Relaxed structures from a DFT study of Ga on Al's site at the threading mixed (a+c) dislocation in AlN (P63mc)

They can include metastable forms and reference structures, such as a clean host or a free molecule. Learned potentials proposed many of the starting structures, and made any amorphous part.

The defect in the dipole's cell (Al335GaN336, charge -2), relaxed in r2SCAN:
672
Lattice="18.421 -18.8895 1.8583 18.7425 18.8895 -2.6399 0 0 9.9566" pbc="T T T"
N 16.709 11.731 -1.475
N 22.888 11.661 -1.549
Al 27.493 7.245 -1.41
N 19.827 11.698 -1.429
N 15.299 14.477 -1.377
Al 25.936 9.861 -1.274
N 18.456 14.416 -1.254
N 21.545 14.379 -1.284
Al 26.089 4.571 -1.051
Al 24.444 7.208 -1.083
Al 13.5 9.94 -1.141
Al 15.115 7.202 -0.992
Al 22.875 9.875 -1.002
Al 24.454 12.526 -1.023
N 17.313 17.146 -0.971
N 20.384 17.098 -0.978
Al 18.266 7.214 -0.88
Al 21.375 7.203 -0.909
Al 16.656 9.918 -0.94
Al 19.786 9.897 -0.892
Al 15.137 12.65 -0.938
Al 27.919 1.995 -0.759
Al 16.844 4.516 -0.789
Al 19.97 4.519 -0.763
Al 23.051 4.52 -0.839
Al 18.291 12.602 -0.8
Al 21.397 12.573 -0.826
Al 34.445 1.005 -0.651
Al 24.859 1.849 -0.663
Al 18.694 1.821 -0.568
Al 21.784 1.82 -0.592
Al 16.927 15.335 -0.615
Al 20.048 15.287 -0.583
Al 31.224 1.476 -0.522
Al 23.61 -0.878 -0.368
Al 26.695 -0.811 -0.396
N 31.975 4.869 -0.406
Al 18.887 18.012 -0.283
Al 25.495 -3.565 -0.089
Al 9.437 0.45 -0.06
Al 33.361 3.739 -0.13
N 30.42 -4.301 0.007
N 7.091 4.409 -0.007
Al 6.542 0.777 0.059
Al 3.479 0.868 0.061
Al 27.208 -6.232 0.208
Al 13.184 -3.674 0.239
Al 28.738 -3.36 0.193
N 28.91 4.754 0.289
N 8.834 7.09 0.317
Al 5.419 3.535 0.393
Ga 30.553 3.713 0.359
N 10.375 4.263 0.493
N 27.425 7.295 0.468
N 10.407 9.898 0.476
Al 30.361 -6.133 0.563
N 8.711 -4.66 0.63
Al 8.615 3.429 0.611
N 25.887 9.904 0.611
Al 11.768 -6.364 0.705
Al 7.19 6.203 0.711
N 11.967 7.105 0.667
N 7.166 -7.266 0.788
N 26.047 4.567 0.826
N 24.413 7.219 0.803
N 13.524 9.929 0.776
N 32.692 -1.638 0.898
Al 29.021 6.441 0.874
N 15.13 7.185 0.921
N 22.848 9.894 0.89
N 24.403 12.571 0.865
Al 10.254 -9.011 0.967
Al 10.266 -3.876 0.993
N 13.683 4.407 0.975
N 18.274 7.206 1.023
N 21.369 7.202 0.987
Al 27.465 9.033 1.037
N 16.666 9.916 0.968
N 19.779 9.904 1.007
N 15.156 12.651 0.972
Al 32.205 -3.423 1.066
N 28.012 1.964 1.128
N 16.862 4.493 1.119
N 19.983 4.505 1.138
N 23.053 4.507 1.054
Al 10.362 6.12 1.056
N 18.283 12.616 1.104
N 21.367 12.599 1.071
Al 8.739 -6.411 1.199
N 5.811 -4.57 1.164
N 29.679 -1.152 1.168
N 34.525 1.019 1.248
N 24.9 1.818 1.234
Al 11.939 8.967 1.21
N 12.505 1.612 1.341
N 15.615 1.764 1.325
N 18.714 1.802 1.335
N 21.807 1.801 1.309
Al 27.652 3.77 1.349
Al 25.992 6.351 1.297
N 20.006 15.319 1.319
N 16.899 15.35 1.292
N 31.476 1.126 1.39
Al 13.559 6.256 1.429
Al 24.409 8.989 1.368
Al 13.515 11.777 1.368
N 7.791 -1.966 1.503
N 20.54 -0.906 1.546
N 23.626 -0.903 1.531
N 26.717 -0.861 1.509
Al 22.938 6.305 1.545
Al 15.078 9.019 1.467
Al 22.904 11.656 1.539
N 4.718 -1.834 1.605
N 11.328 -1.321 1.643
N 14.363 -0.989 1.645
N 17.452 -0.914 1.58
Al 34.248 -0.805 1.589
Al 12.164 3.439 1.552
Al 24.638 3.627 1.642
Al 16.72 6.314 1.605
Al 19.847 6.311 1.64
Al 18.223 9.012 1.586
Al 21.333 8.991 1.555
Al 16.688 11.723 1.595
Al 19.822 11.689 1.649
N 18.847 18.051 1.616
N 22.316 -14.39 1.714
N 19.2 -14.337 1.722
Al 7.371 -3.746 1.728
Al 15.33 3.584 1.728
N 33.347 3.748 1.746
Al 15.244 14.449 1.678
N 19.257 -3.608 1.767
N 22.356 -3.619 1.751
N 25.49 -3.606 1.822
Al 31.267 -0.65 1.774
N 9.412 0.483 1.802
Al 18.463 3.615 1.785
Al 21.566 3.61 1.759
Al 18.424 14.395 1.817
Al 21.527 14.359 1.798
Al 18.815 -17.975 1.938
N 16.155 -14.259 1.867
N 20.927 -11.686 1.875
N 24.075 -11.743 1.941
N 22.549 -9.022 1.947
N 20.946 -6.314 1.889
N 24.069 -6.327 1.936
N 16.185 -3.624 1.873
N 6.554 0.818 1.949
Al 23.408 0.917 1.946
Al 26.556 0.989 1.863
N 17.833 -11.635 1.963
N 19.433 -8.986 1.962
N 17.853 -6.294 1.967
Al 4.377 -3.642 1.978
Al 14.134 0.839 2.021
N 3.506 0.897 1.961
Al 17.211 0.901 2.002
Al 20.304 0.908 1.986
Al 29.818 1.911 1.99
Al 33.031 1.937 2.008
N 16.355 -8.95 2.124
N 25.691 -9.045 2.073
N 27.209 -6.306 2.118
N 13.159 -3.746 2.106
N 28.667 -3.607 2.101
Al 17.266 17.122 2.095
Al 20.346 17.074 2.096
Al 20.715 -15.298 2.211
N 14.785 -11.541 2.219
N 14.786 -6.322 2.186
Al 19.036 -1.797 2.221
Al 22.127 -1.798 2.198
Al 25.232 -1.764 2.202
Al 28.325 -1.727 2.223
Al 11.172 0.525 2.189
Al 17.64 -15.257 2.284
Al 15.961 -1.817 2.293
Al 9.492 -1.5 2.344
Al 6.334 -1.019 2.282
Al 3.227 -0.924 2.333
N 5.444 3.571 2.3
Al 19.36 -12.582 2.446
Al 22.464 -12.62 2.429
N 13.27 -8.937 2.438
Al 20.829 -4.503 2.391
Al 23.95 -4.496 2.419
Al 12.909 -1.958 2.403
N 30.338 3.691 2.433
Al 20.98 -9.903 2.517
Al 19.411 -7.196 2.532
Al 22.512 -7.212 2.509
N 30.409 -6.174 2.48
Al 17.753 -4.496 2.463
N 8.627 3.433 2.501
Al 16.296 -12.529 2.615
N 11.715 -11.536 2.642
Al 17.897 -9.875 2.614
Al 24.101 -9.937 2.569
Al 25.646 -7.213 2.621
N 11.714 -6.319 2.585
Al 27.107 -4.466 2.584
N 7.219 6.221 2.621
Al 16.353 -7.185 2.694
Al 14.727 -4.538 2.658
Al 8.185 1.589 2.657
Al 5.099 1.741 2.659
Al 2.013 1.801 2.656
Al 31.887 4.58 2.701
Al 27.245 -9.954 2.766
N 10.196 -8.962 2.848
N 10.141 -3.642 2.764
N 28.951 6.385 2.758
Al 14.846 -9.82 2.867
Al 28.8 -7.132 2.88
N 27.419 9.002 2.92
Al 13.294 -12.41 3.012
Al 13.298 -7.185 3.007
N 32.158 -3.472 2.954
N 10.417 6.119 2.979
N 8.682 -6.343 3.078
Al 11.704 -4.535 3.102
Al 30.402 -4.315 3.055
Al 7.09 4.372 3.056
N 11.973 8.952 3.127
N 27.51 3.672 3.232
N 25.927 6.32 3.186
Al 11.783 -9.817 3.251
N 13.587 6.239 3.339
N 24.369 8.975 3.258
N 13.545 11.779 3.287
Al 10.259 -7.227 3.447
N 12.145 3.449 3.445
Al 29.072 4.632 3.428
N 22.891 6.284 3.44
Al 8.804 7.084 3.378
N 15.096 9.013 3.378
N 22.887 11.662 3.429
N 34.215 -0.77 3.488
N 24.552 3.592 3.534
N 16.715 6.299 3.51
N 19.82 6.295 3.54
N 18.221 9.01 3.489
N 21.312 8.985 3.451
Al 10.38 9.908 3.538
N 16.706 11.738 3.504
N 19.826 11.699 3.549
N 7.274 -3.657 3.595
N 15.306 3.562 3.634
Al 10.421 4.296 3.579
Al 27.486 7.246 3.558
N 15.295 14.498 3.599
Al 8.829 -4.613 3.748
N 31.258 -0.617 3.658
N 18.425 3.589 3.688
N 21.508 3.581 3.658
Al 11.949 7.124 3.727
Al 25.935 9.863 3.706
N 18.455 14.421 3.724
N 21.545 14.38 3.694
N 18.854 -17.948 3.84
N 23.335 0.877 3.847
N 26.43 0.938 3.764
N 29.546 1.309 3.77
Al 13.499 9.942 3.838
Al 7.212 -7.245 3.886
N 4.314 -3.596 3.871
N 14.106 0.804 3.917
N 17.171 0.868 3.902
N 20.25 0.874 3.887
N 33.023 2.031 3.896
Al 26.074 4.58 3.927
Al 24.441 7.211 3.895
Al 32.632 -1.68 3.977
Al 13.661 4.453 4.036
Al 15.115 7.203 3.987
Al 16.654 9.921 4.039
Al 22.874 9.876 3.976
Al 24.453 12.527 3.956
Al 15.134 12.659 4.04
N 20.379 17.101 3.999
N 17.299 17.158 4.001
N 20.737 -15.269 4.115
N 18.989 -1.831 4.121
N 22.074 -1.834 4.1
N 25.164 -1.811 4.105
N 28.233 -1.72 4.101
N 11.154 0.557 4.064
Al 23.047 4.52 4.139
Al 18.265 7.215 4.098
Al 21.373 7.204 4.069
Al 19.785 9.898 4.086
N 17.653 -15.228 4.182
N 15.916 -1.855 4.19
N 9.431 -1.384 4.248
N 6.279 -0.963 4.186
N 3.178 -0.878 4.234
Al 27.901 2.012 4.174
Al 16.843 4.516 4.189
Al 19.969 4.519 4.215
Al 18.291 12.605 4.179
Al 21.397 12.574 4.153
N 19.363 -12.56 4.343
N 22.479 -12.596 4.333
Al 5.822 -4.591 4.262
N 20.794 -4.527 4.292
N 23.924 -4.524 4.328
N 12.886 -2.014 4.282
Al 34.47 0.98 4.335
Al 31.411 1.183 4.272
Al 24.867 1.846 4.3
N 20.976 -9.895 4.418
N 19.384 -7.205 4.429
N 22.501 -7.221 4.414
N 17.707 -4.526 4.357
Al 29.567 -0.52 4.426
Al 12.506 1.678 4.411
Al 15.599 1.795 4.399
Al 18.695 1.821 4.41
Al 21.786 1.819 4.384
Al 16.934 15.342 4.367
Al 20.049 15.288 4.396
N 16.283 -12.515 4.505
N 17.875 -9.869 4.507
N 24.112 -9.931 4.477
N 25.654 -7.222 4.536
N 14.664 -4.574 4.543
N 27.095 -4.476 4.496
N 8.136 1.652 4.549
Al 17.355 -17.043 4.561
N 16.306 -7.204 4.584
Al 7.735 -2.039 4.603
Al 20.522 -0.888 4.623
Al 23.605 -0.88 4.608
Al 26.662 -0.804 4.586
N 1.975 1.844 4.556
N 5.062 1.788 4.559
N 31.837 4.668 4.602
N 27.271 -9.966 4.684
Al 4.682 -1.865 4.682
Al 11.295 -1.207 4.74
Al 14.349 -0.948 4.721
Al 17.437 -0.891 4.658
Al 18.884 18.014 4.698
Al 19.221 -14.374 4.803
Al 22.329 -14.419 4.788
N 14.798 -9.847 4.755
N 28.827 -7.153 4.8
Al 19.245 -3.593 4.846
Al 22.34 -3.599 4.826
Al 33.375 3.696 4.837
Al 16.165 -14.326 4.947
N 13.231 -12.489 4.888
N 13.241 -7.216 4.891
Al 25.466 -3.567 4.895
Al 9.437 0.451 4.918
Al 24.067 -11.752 5.01
Al 17.85 -11.666 5.046
Al 20.934 -11.701 4.953
Al 19.437 -8.991 5.043
Al 22.542 -9.018 5.021
Al 20.939 -6.304 4.966
Al 24.055 -6.307 5.008
N 11.619 -4.618 4.971
N 30.383 -4.315 4.95
Al 16.183 -3.602 4.959
Al 6.541 0.778 5.038
Al 3.479 0.869 5.04
N 7.09 4.41 4.972
N 11.737 -9.852 5.133
Al 25.673 -9.032 5.143
Al 17.855 -6.291 5.052
Al 28.651 -3.486 5.086
Al 16.368 -8.974 5.216
Al 27.189 -6.253 5.196
Al 13.183 -3.675 5.218
Al 14.806 -11.632 5.317
N 10.202 -7.261 5.327
Al 14.804 -6.313 5.281
N 28.976 4.635 5.286
N 8.835 7.093 5.296
Al 5.418 3.536 5.371
N 27.436 7.259 5.435
Al 13.309 -8.975 5.534
Al 30.356 -6.128 5.537
N 10.375 4.264 5.471
N 10.408 9.907 5.454
N 8.71 -4.658 5.609
Al 8.614 3.431 5.589
N 11.967 7.108 5.645
N 25.895 9.89 5.589
Al 11.779 -11.612 5.743
Al 11.767 -6.364 5.685
Al 30.547 3.81 5.678
Al 7.191 6.205 5.69
N 7.165 -7.264 5.767
N 26.058 4.56 5.807
Al 29.021 6.391 5.842
N 24.418 7.214 5.783
N 13.522 9.935 5.754
N 24.407 12.566 5.843
Al 10.254 -9.01 5.949
N 32.656 -1.596 5.884
N 15.13 7.187 5.899
N 16.666 9.919 5.946
N 22.85 9.892 5.868
N 15.157 12.662 5.948
Al 10.266 -3.874 5.975
N 13.682 4.408 5.953
N 23.051 4.51 6.031
Al 10.362 6.121 6.034
N 18.273 7.207 6.002
N 21.369 7.202 5.965
Al 27.473 9.007 6.012
N 19.78 9.905 5.986
N 21.369 12.598 6.049
N 5.81 -4.569 6.143
Al 32.228 -3.408 6.08
N 27.93 1.934 6.054
N 16.861 4.494 6.097
N 19.982 4.506 6.116
N 18.283 12.618 6.082
Al 8.739 -6.409 6.178
N 34.467 1.044 6.242
N 31.377 1.417 6.161
N 24.877 1.823 6.202
Al 11.939 8.971 6.188
N 29.57 -0.59 6.28
N 12.505 1.611 6.319
N 15.613 1.763 6.303
N 18.711 1.802 6.313
N 21.8 1.803 6.285
Al 27.636 3.722 6.349
Al 25.994 6.343 6.283
Al 24.411 8.985 6.347
Al 13.518 11.784 6.346
N 20.009 15.319 6.298
N 16.904 15.358 6.272
Al 13.559 6.257 6.407
Al 15.077 9.021 6.445
N 17.317 -16.998 6.463
N 7.789 -1.965 6.482
N 20.536 -0.907 6.524
N 23.616 -0.901 6.509
N 26.664 -0.832 6.473
Al 12.164 3.44 6.531
Al 22.938 6.305 6.524
Al 21.334 8.991 6.533
Al 22.905 11.655 6.517
N 4.716 -1.833 6.584
N 11.326 -1.324 6.622
N 14.361 -0.991 6.623
N 17.45 -0.915 6.559
Al 34.253 -0.791 6.587
Al 24.631 3.63 6.619
Al 16.72 6.315 6.583
Al 19.847 6.312 6.618
Al 18.223 9.013 6.564
Al 16.688 11.727 6.573
Al 19.822 11.689 6.628
N 18.856 18.052 6.595
N 22.314 -14.389 6.693
N 19.195 -14.338 6.699
Al 7.371 -3.746 6.706
N 19.255 -3.611 6.746
N 22.356 -3.619 6.73
Al 31.326 -0.51 6.724
Al 15.329 3.584 6.706
Al 21.564 3.611 6.738
N 33.37 3.797 6.714
Al 15.249 14.46 6.669
N 16.134 -14.271 6.835
N 25.491 -3.593 6.803
N 9.412 0.483 6.78
Al 18.462 3.615 6.763
Al 18.426 14.396 6.798
Al 21.529 14.358 6.777
Al 18.819 -17.978 6.919
N 20.926 -11.686 6.853
N 24.076 -11.74 6.92
N 17.826 -11.643 6.939
N 19.43 -8.989 6.94
N 22.55 -9.02 6.925
N 17.849 -6.301 6.946
N 20.945 -6.316 6.867
N 24.072 -6.322 6.913
N 16.183 -3.628 6.852
N 6.552 0.818 6.928
N 3.5 0.898 6.939
Al 23.393 0.919 6.926
Al 26.486 0.996 6.868
Al 29.528 1.272 6.853
Al 4.377 -3.642 6.957
N 28.682 -3.504 6.975
Al 14.134 0.838 6.999
Al 17.209 0.901 6.981
Al 20.299 0.908 6.965
Al 32.969 2.02 7.034
N 16.344 -8.969 7.104
N 25.695 -9.033 7.054
N 27.222 -6.268 7.105
N 13.157 -3.75 7.085
Al 28.292 -1.645 7.142
Al 17.277 17.128 7.086
Al 20.351 17.075 7.076
Al 20.713 -15.297 7.19
N 14.763 -11.597 7.196
N 14.783 -6.33 7.165
Al 19.034 -1.799 7.2
Al 22.122 -1.798 7.178
Al 25.217 -1.759 7.194
Al 11.172 0.525 7.167
Al 17.636 -15.259 7.257
Al 15.959 -1.819 7.272
Al 9.489 -1.495 7.321
Al 6.333 -1.018 7.261
Al 3.225 -0.923 7.312
N 5.444 3.572 7.278
Al 19.359 -12.583 7.424
Al 22.464 -12.619 7.408
N 13.265 -8.959 7.416
Al 17.752 -4.501 7.441
Al 20.83 -4.504 7.37
Al 23.957 -4.494 7.401
Al 12.907 -1.961 7.382
Al 20.981 -9.903 7.495
Al 24.104 -9.931 7.548
Al 19.411 -7.198 7.51
Al 22.515 -7.209 7.488
N 30.407 -6.149 7.462
N 8.627 3.433 7.479
N 30.421 3.793 7.455
Al 16.3 -12.543 7.598
N 11.713 -11.581 7.613
Al 17.896 -9.88 7.592
Al 25.655 -7.194 7.603
N 11.715 -6.329 7.564
Al 14.725 -4.544 7.637
Al 27.148 -4.404 7.569
Al 8.184 1.59 7.636
Al 5.096 1.742 7.637
Al 2.006 1.802 7.634
N 7.22 6.221 7.6
Al 27.247 -9.949 7.745
Al 16.349 -7.197 7.672
N 10.143 -3.65 7.746
Al 31.964 4.684 7.729
N 28.951 6.398 7.715
Al 14.836 -9.852 7.843
N 10.203 -8.982 7.828
Al 28.803 -7.121 7.861
N 32.161 -3.457 7.944
N 27.42 8.998 7.895
Al 13.278 -12.495 7.956
Al 13.297 -7.201 7.985
Al 7.09 4.372 8.034
N 10.418 6.12 7.957
N 8.685 -6.353 8.056
Al 11.704 -4.545 8.081
Al 30.427 -4.299 8.061
N 11.974 8.951 8.105
Al 11.787 -9.853 8.232
N 27.524 3.646 8.21
N 25.936 6.316 8.17
N 24.371 8.972 8.236
N 13.587 6.239 8.317
N 13.548 11.775 8.262
Al 10.261 -7.242 8.425
N 12.146 3.449 8.423
Al 29.066 4.647 8.403
N 22.893 6.284 8.418
Al 8.804 7.085 8.356
N 15.097 9.012 8.356
N 21.314 8.984 8.429
N 34.246 -0.75 8.472
N 24.555 3.592 8.51
N 16.716 6.298 8.489
N 19.821 6.295 8.518
N 18.223 9.008 8.467
Al 10.382 9.91 8.516
N 7.276 -3.661 8.572
N 31.336 -0.477 8.567
N 15.307 3.562 8.613
N 21.51 3.582 8.637
Al 10.422 4.296 8.557
Al 8.829 -4.621 8.725
N 29.421 1.149 8.686
N 18.425 3.59 8.667
Al 11.95 7.124 8.705
N 18.837 -17.944 8.821
N 4.316 -3.599 8.849
N 23.33 0.88 8.828
N 26.412 0.949 8.771
Al 7.216 -7.255 8.863
N 14.107 0.804 8.895
N 17.171 0.868 8.88
N 20.249 0.875 8.866
N 32.988 2.073 8.912
N 28.213 -1.724 8.993
Al 32.64 -1.59 8.977
N 11.154 0.557 9.042
Al 13.661 4.453 9.014
N 20.737 -15.268 9.092
N 18.991 -1.83 9.099
N 22.078 -1.832 9.079
N 25.17 -1.805 9.094
N 17.655 -15.221 9.153
Al 5.824 -4.595 9.24
N 15.917 -1.855 9.168
N 9.432 -1.385 9.225
N 6.281 -0.965 9.163
N 3.182 -0.879 9.212
N 19.367 -12.557 9.321
N 22.48 -12.595 9.311
N 17.711 -4.523 9.335
N 20.8 -4.525 9.271
N 23.939 -4.521 9.308
N 12.887 -2.013 9.261
N 20.979 -9.893 9.396
N 19.388 -7.202 9.407
N 22.506 -7.218 9.392
Al 29.627 -0.601 9.375
Al 12.506 1.678 9.389
Al 15.599 1.795 9.378
Al 17.334 -17.033 9.544
N 16.296 -12.501 9.485
N 17.882 -9.863 9.485
N 24.116 -9.928 9.455
N 25.665 -7.211 9.513
N 14.666 -4.572 9.521
N 27.157 -4.437 9.484
N 8.137 1.651 9.527
N 1.975 1.844 9.533
N 5.062 1.787 9.536
N 16.311 -7.197 9.56
Al 7.737 -2.042 9.58
Al 17.438 -0.89 9.636
Al 20.524 -0.887 9.601
N 27.274 -9.963 9.662
N 14.809 -9.827 9.725
Al 4.685 -1.867 9.661
Al 11.296 -1.207 9.718
Al 14.35 -0.948 9.699
Al 19.224 -14.372 9.781
Al 22.33 -14.418 9.766
N 13.253 -12.431 9.819
N 28.837 -7.15 9.777
Al 19.249 -3.591 9.824
Al 22.349 -3.598 9.803
Al 16.187 -14.307 9.939
Al 20.938 -11.7 9.931
N 13.243 -7.214 9.868
Al 20.943 -6.301 9.945
N 11.622 -4.619 9.949
Al 16.185 -3.601 9.936
Al 17.86 -11.657 10.028
Al 24.069 -11.75 9.988
Al 19.442 -8.987 10.022
Al 22.545 -9.016 9.999
Al 17.859 -6.286 10.029
Al 24.061 -6.303 9.987
N 11.74 -9.849 10.111
Al 25.678 -9.026 10.119
Al 16.375 -8.964 10.192
Al 14.818 -11.603 10.291
N 10.203 -7.261 10.303
Al 14.806 -6.31 10.258
Al 13.313 -8.971 10.51
Al 11.787 -11.612 10.719
N 17.315 -16.989 11.438
